Relaxed point defects in Ti2V2C3 (C2/m)

Each is one defect in a periodic cell, named by the atoms that it adds and removes. Nearby atoms may have rearranged, and its site needn't be the most stable one. Unless it was free, the lattice is the bulk crystal's, which may come from another functional.

O in place of one C atom (C29OTi20V20), relaxed in r2SCAN:
70
Lattice="-3.7984 7.5525 -4.9564 -3.7984 -7.5525 -4.9564 -10.0649 0 0.0158" pbc="T T T"
Ti -13.993 0.002 -9.239
C -15.444 -1.506 -8.632
C -10.39 0.002 -8.639
C -15.444 1.51 -8.632
V -11.632 -1.504 -8.153
V -11.631 1.508 -8.154
V -6.579 0.002 -8.123
V -14.857 -4.531 -6.69
V -9.826 -3.025 -6.694
V -14.854 -1.51 -6.687
V -9.823 0.002 -6.693
V -14.854 1.514 -6.687
V -9.826 3.029 -6.694
V -14.857 4.535 -6.69
C -11.053 -4.53 -6.214
C -6.013 -3.022 -6.221
C -11.048 -1.509 -6.213
C -6.019 0.002 -6.226
C -11.048 1.514 -6.213
C -6.013 3.026 -6.221
C -11.053 4.534 -6.214
Ti -12.469 -6.029 -5.605
Ti -7.458 -4.533 -5.609
Ti -12.493 -3.023 -5.599
Ti -7.461 -1.513 -5.605
Ti -12.492 0.002 -5.596
Ti -7.461 1.516 -5.605
Ti -12.493 3.027 -5.599
Ti -7.458 4.537 -5.609
Ti -12.469 6.033 -5.605
O -13.86 -7.551 -4.939
C -8.827 -6.041 -4.947
C -13.86 -4.551 -4.939
C -8.827 -3.021 -4.947
C -13.86 -1.512 -4.939
C -8.827 0.002 -4.947
C -13.86 1.516 -4.939
C -8.827 3.024 -4.947
C -13.86 4.555 -4.939
C -8.827 6.045 -4.947
Ti -5.186 -6.029 -4.29
Ti -10.197 -4.533 -4.285
Ti -5.161 -3.023 -4.295
Ti -10.193 -1.513 -4.289
Ti -5.163 0.002 -4.299
Ti -10.193 1.517 -4.289
Ti -5.161 3.027 -4.295
Ti -10.196 4.537 -4.285
Ti -5.186 6.033 -4.289
C -6.601 -4.53 -3.68
C -11.641 -3.022 -3.673
C -6.607 -1.509 -3.681
C -11.635 0.002 -3.668
C -6.607 1.513 -3.681
C -11.641 3.026 -3.673
C -6.601 4.534 -3.68
V -2.797 -4.531 -3.205
V -7.828 -3.025 -3.201
V -2.8 -1.51 -3.207
V -7.832 0.002 -3.201
V -2.8 1.514 -3.207
V -7.828 3.029 -3.201
V -2.797 4.535 -3.204
V -11.075 0.002 -1.772
V -6.023 -1.504 -1.741
V -6.023 1.508 -1.741
C -2.21 -1.506 -1.262
C -7.264 0.002 -1.255
C -2.21 1.51 -1.262
Ti -3.661 0.002 -0.655

B in place of one C atom (BC29Ti20V20), relaxed in r2SCAN:
70
Lattice="-3.7984 7.5525 -4.9564 -3.7984 -7.5525 -4.9564 -10.0649 0 0.0158" pbc="T T T"
Ti -13.998 0 -9.244
C -15.44 -1.511 -8.63
C -10.407 0 -8.636
C -15.44 1.511 -8.63
V -11.629 -1.508 -8.16
V -6.604 0 -8.197
V -11.629 1.508 -8.16
V -14.861 -4.535 -6.686
V -9.833 -3.022 -6.694
V -14.836 -1.549 -6.692
V -9.827 0 -6.692
V -14.836 1.549 -6.692
V -9.833 3.022 -6.694
V -14.861 4.535 -6.686
C -11.055 -4.532 -6.217
C -6.021 -3.027 -6.226
C -11.054 -1.51 -6.218
B -6.016 0 -6.231
C -11.054 1.51 -6.218
C -6.021 3.027 -6.226
C -11.055 4.532 -6.217
Ti -12.5 -6.04 -5.612
Ti -7.467 -4.537 -5.611
Ti -12.497 -3.023 -5.601
Ti -7.488 -1.534 -5.603
Ti -12.502 0 -5.601
Ti -7.488 1.534 -5.603
Ti -12.497 3.023 -5.601
Ti -7.467 4.537 -5.611
Ti -12.5 6.04 -5.612
C -3.798 -4.533 -4.957
C -3.798 4.533 -4.957
C -8.833 -6.043 -4.947
C -8.833 -3.026 -4.946
C -13.86 -1.515 -4.938
C -8.834 0 -4.946
C -13.86 1.515 -4.938
C -8.833 3.026 -4.946
C -8.833 6.043 -4.947
Ti -5.164 -6.043 -4.296
Ti -10.196 -4.531 -4.288
Ti -5.163 -3.021 -4.291
Ti -10.198 -1.51 -4.284
Ti -10.198 1.51 -4.284
Ti -5.163 3.021 -4.291
Ti -10.196 4.531 -4.288
Ti -5.164 6.043 -4.296
Ti -5.138 0 -4.242
C -6.608 -4.533 -3.679
C -11.639 -3.022 -3.67
C -6.607 -1.515 -3.676
C -11.641 0 -3.673
C -6.607 1.515 -3.676
C -11.639 3.022 -3.67
C -6.608 4.533 -3.679
V -2.799 -4.533 -3.212
V -7.832 -3.024 -3.201
V -2.796 -1.512 -3.21
V -7.825 0 -3.211
V -2.796 1.512 -3.21
V -7.832 3.024 -3.201
V -2.799 4.533 -3.212
V -6.035 -1.512 -1.735
V -11.069 0 -1.735
V -6.035 1.512 -1.735
C -2.225 -1.51 -1.27
C -7.257 0 -1.264
C -2.225 1.51 -1.27
Ti -3.673 0 -0.66
C -10.068 0 0.001

Se in place of one C atom (C29SeTi20V20), relaxed in r2SCAN:
70
Lattice="-3.7984 7.5525 -4.9564 -3.7984 -7.5525 -4.9564 -10.0649 0 0.0158" pbc="T T T"
Ti -13.968 0 -9.245
C -15.392 -1.534 -8.623
C -10.445 0 -8.632
C -15.392 1.534 -8.623
V -11.677 -1.511 -8.14
V -11.677 1.511 -8.14
V -6.443 0 -8.006
V -14.871 -4.527 -6.69
V -9.821 -3.008 -6.702
V -14.824 -1.535 -6.675
V -9.843 0 -6.701
V -14.824 1.535 -6.675
V -9.821 3.008 -6.702
V -14.871 4.527 -6.69
C -11.008 -4.494 -6.221
C -6.017 -3.02 -6.222
C -11.057 -1.507 -6.215
C -5.968 0 -6.154
C -11.057 1.507 -6.215
C -6.017 3.02 -6.222
C -11.008 4.494 -6.221
Ti -12.341 -5.915 -5.638
Ti -7.486 -4.511 -5.622
Ti -12.494 -3.016 -5.605
Ti -7.451 -1.505 -5.598
Ti -12.51 0 -5.621
Ti -7.451 1.505 -5.598
Ti -12.494 3.016 -5.605
Ti -7.486 4.511 -5.622
Ti -12.341 5.915 -5.638
C -3.798 -4.533 -4.956
C -3.798 -1.519 -4.956
C -3.798 1.519 -4.956
C -3.798 4.533 -4.956
C -8.831 -6.031 -4.948
C -8.831 -2.994 -4.948
C -8.831 0 -4.948
C -8.831 2.994 -4.948
C -8.831 6.031 -4.948
Ti -5.321 -5.915 -4.259
Ti -10.175 -4.511 -4.274
Ti -5.167 -3.016 -4.292
Ti -10.21 -1.505 -4.299
Ti -5.151 0 -4.276
Ti -10.21 1.505 -4.299
Ti -5.167 3.016 -4.292
Ti -10.175 4.511 -4.274
Ti -5.321 5.915 -4.259
C -6.654 -4.494 -3.675
C -11.645 -3.02 -3.675
C -6.604 -1.507 -3.682
C -11.694 0 -3.743
C -6.604 1.507 -3.682
C -11.645 3.02 -3.675
C -6.654 4.494 -3.675
V -2.791 -4.527 -3.207
V -7.84 -3.008 -3.195
V -2.837 -1.535 -3.222
V -7.819 0 -3.196
V -2.837 1.535 -3.222
V -7.84 3.008 -3.195
V -2.791 4.527 -3.207
V -11.219 0 -1.891
V -5.984 -1.511 -1.757
V -5.984 1.511 -1.757
C -2.269 -1.534 -1.274
C -7.217 0 -1.265
C -2.269 1.534 -1.274
Ti -3.694 0 -0.652
Se 0 0 0

F in place of one C atom (C29FTi20V20), relaxed in r2SCAN:
70
Lattice="-3.7984 7.5525 -4.9564 -3.7984 -7.5525 -4.9564 -10.0649 0 0.0158" pbc="T T T"
Ti -14.004 0 -9.244
C -15.451 -1.509 -8.639
C -10.391 0 -8.637
C -15.451 1.509 -8.639
V -11.653 -1.501 -8.146
V -11.653 1.501 -8.146
V -6.551 0 -8.049
V -14.861 -4.54 -6.687
V -9.828 -3.03 -6.693
V -14.847 -1.517 -6.688
V -9.824 0 -6.695
V -14.847 1.517 -6.688
V -9.828 3.03 -6.693
V -14.861 4.54 -6.687
C -11.047 -4.522 -6.215
C -6.015 -3.026 -6.223
C -11.053 -1.512 -6.212
C -6.008 0 -6.207
C -11.053 1.512 -6.212
C -6.015 3.026 -6.223
C -11.047 4.522 -6.215
Ti -12.409 -5.971 -5.646
Ti -7.465 -4.534 -5.618
Ti -12.493 -3.019 -5.6
Ti -7.463 -1.517 -5.603
Ti -12.499 0 -5.601
Ti -7.463 1.517 -5.603
Ti -12.493 3.019 -5.6
Ti -7.465 4.534 -5.618
Ti -12.409 5.971 -5.646
C -3.798 -4.57 -4.956
C -3.798 -1.518 -4.956
C -3.798 1.518 -4.956
C -3.798 4.57 -4.956
C -8.831 -6.044 -4.948
C -8.831 -3.02 -4.948
C -8.831 0 -4.948
C -8.831 3.02 -4.948
C -8.831 6.044 -4.948
Ti -5.253 -5.971 -4.251
Ti -10.197 -4.534 -4.279
Ti -5.168 -3.019 -4.297
Ti -10.198 -1.517 -4.294
Ti -5.163 0 -4.296
Ti -10.198 1.517 -4.294
Ti -5.168 3.019 -4.297
Ti -10.197 4.534 -4.279
Ti -5.253 5.971 -4.251
C -6.614 -4.522 -3.682
C -11.647 -3.026 -3.674
C -6.608 -1.512 -3.685
C -11.654 0 -3.69
C -6.608 1.512 -3.685
C -11.647 3.026 -3.674
C -6.614 4.522 -3.682
V -2.801 -4.54 -3.21
V -7.834 -3.03 -3.204
V -2.814 -1.517 -3.209
V -7.838 0 -3.202
V -2.814 1.517 -3.209
V -7.834 3.03 -3.204
V -2.801 4.54 -3.21
V -6.008 -1.501 -1.751
V -11.111 0 -1.848
V -6.008 1.501 -1.751
C -2.21 -1.509 -1.258
C -7.271 0 -1.26
C -2.21 1.509 -1.258
Ti -3.658 0 -0.653
F 0 0 0

S in place of one C atom (C29STi20V20), relaxed in r2SCAN:
70
Lattice="-3.7984 7.5525 -4.9564 -3.7984 -7.5525 -4.9564 -10.0649 0 0.0158" pbc="T T T"
Ti -13.97 0.002 -9.241
C -15.403 -1.525 -8.623
C -10.431 0.002 -8.633
C -15.403 1.53 -8.623
V -11.658 -1.509 -8.144
V -6.489 0.002 -8.051
V -11.658 1.513 -8.144
V -14.864 -4.524 -6.691
V -9.821 -3.012 -6.698
V -14.833 -1.524 -6.678
V -9.834 0.002 -6.697
V -14.833 1.528 -6.678
V -9.821 3.016 -6.698
V -14.864 4.528 -6.691
C -11.021 -4.506 -6.218
C -6.014 -3.019 -6.221
C -11.052 -1.506 -6.214
C -5.983 0.002 -6.177
C -11.052 1.51 -6.214
C -6.014 3.022 -6.221
C -11.02 4.509 -6.218
Ti -12.382 -5.948 -5.621
Ti -7.476 -4.516 -5.617
Ti -12.492 -3.016 -5.603
Ti -7.451 -1.505 -5.599
Ti -12.502 0.002 -5.612
Ti -7.451 1.509 -5.599
Ti -12.492 3.02 -5.603
Ti -7.476 4.52 -5.617
Ti -12.382 5.952 -5.621
S -13.86 -7.551 -4.939
C -8.827 -6.032 -4.947
C -13.86 -4.53 -4.939
C -8.827 -3.001 -4.947
C -13.86 -1.515 -4.94
C -8.827 0.002 -4.947
C -13.859 1.519 -4.939
C -8.827 3.005 -4.947
C -13.86 4.534 -4.939
C -8.827 6.036 -4.947
Ti -5.272 -5.948 -4.273
Ti -10.179 -4.516 -4.277
Ti -5.162 -3.016 -4.292
Ti -10.203 -1.505 -4.295
Ti -5.152 0.002 -4.283
Ti -10.203 1.509 -4.295
Ti -5.162 3.02 -4.292
Ti -10.179 4.52 -4.277
Ti -5.273 5.952 -4.273
C -6.634 -4.506 -3.676
C -11.641 -3.018 -3.674
C -6.602 -1.506 -3.68
C -11.672 0.002 -3.717
C -6.602 1.51 -3.68
C -11.641 3.022 -3.674
C -6.634 4.509 -3.676
V -2.792 -4.523 -3.204
V -7.833 -3.012 -3.196
V -2.822 -1.524 -3.217
V -7.82 0.002 -3.196
V -2.822 1.529 -3.217
V -7.833 3.016 -3.196
V -2.792 4.528 -3.204
V -11.166 0.002 -1.844
V -5.996 -1.509 -1.75
V -5.996 1.512 -1.75
C -2.252 -1.525 -1.272
C -7.223 0.002 -1.261
C -2.252 1.529 -1.272
Ti -3.685 0.002 -0.653
